Relaxed crystal structures

Tl3SbS4 (P-1), relaxed in r2SCAN:
{"group": "P-1", "cell": {"a": 6.35, "b": 6.486, "c": 11.869, "alpha": 94.61, "beta": 98.69, "gamma": 104.28}, "sites": [["Tl", "2i", 0.0389, 0.0589, 0.2874], ["Tl", "2i", 0.2452, 0.7658, 0.0115], ["Tl", "2i", 0.2936, 0.7544, 0.4822], ["Sb", "2i", 0.433, 0.4823, 0.7536], ["S", "2i", 0.1994, 0.5377, 0.2301], ["S", "2i", 0.2405, 0.3162, 0.569], ["S", "2i", 0.2764, 0.3035, 0.8976], ["S", "2i", 0.4322, 0.844, 0.7704]]}

RbTl2TaS4 (I-42m), relaxed in r2SCAN:
{"group": "I-42m", "cell": {"a": 7.739, "c": 8.071}, "sites": [["Tl", "4c", 0, 0.5, 0], ["Rb", "2b", 0, 0, 0.5], ["Ta", "2a", 0, 0, 0], ["S", "8i", 0.1733, 0.1733, 0.1571]]}

RbTl2TaS4 (Ama2), relaxed in r2SCAN:
{"group": "Ama2", "cell": {"a": 11.132, "b": 11.22, "c": 7.751}, "sites": [["Rb", "4a", 0, 0, 0], ["Tl", "4a", 0, 0, 0.4919], ["Tl", "4b", 0.25, 0.7538, 0.4914], ["Ta", "4b", 0.25, 0.7384, -0.0093], ["S", "8c", 0.4158, 0.7343, 0.1638], ["S", "4b", 0.25, 0.5748, 0.8149], ["S", "4b", 0.25, 0.9035, 0.8209]]}

Tl2Si2S5 (I-4), relaxed in r2SCAN:
{"group": "I-4", "cell": {"a": 11.323, "c": 8.567}, "sites": [["Tl", "8g", 0.4296, 0.2207, 0.0624], ["Si", "8g", 0.1085, 0.1105, 0.1413], ["S", "8g", 0.217, 0.2112, 0.2792], ["S", "8g", 0.2214, -0.001, 0.0037], ["S", "4e", 0, 0, 0.2908]]}

Tl2BaSiS4 (I-42m), relaxed in PBE:
{"group": "I-42m", "cell": {"a": 7.702, "c": 7.564}, "sites": [["Tl", "4c", 0, 0.5, 0], ["Ba", "2b", 0, 0, 0.5], ["Si", "2a", 0, 0, 0], ["S", "8i", 0.1625, 0.1625, 0.1641]]}

CsTl2TaS4 (I-42m), relaxed in r2SCAN:
{"group": "I-42m", "cell": {"a": 7.773, "c": 8.45}, "sites": [["Tl", "4c", 0, 0.5, 0], ["Cs", "2b", 0, 0, 0.5], ["Ta", "2a", 0, 0, 0], ["S", "8i", 0.1728, 0.1728, 0.1494]]}

CsTl2TaS4 (P-42c), relaxed in r2SCAN:
{"group": "P-42c", "cell": {"a": 8.098, "c": 7.731}, "sites": [["Cs", "2a", 0, 0, 0.25], ["Ta", "2b", 0.5, 0, 0.25], ["Tl", "2c", 0.5, 0.5, 0.25], ["Tl", "2d", 0, 0.5, 0.25], ["S", "8n", 0.3465, 0.1674, 0.4248]]}

CsTl2TaS4 (P-421c), relaxed in r2SCAN:
{"group": "P-42_1c", "cell": {"a": 7.66, "c": 8.611}, "sites": [["Cs", "2a", 0, 0, 0], ["Tl", "4d", 0, 0.5, 0.1141], ["Ta", "2b", 0, 0, 0.5], ["S", "8e", 0.1424, 0.2028, 0.3532]]}
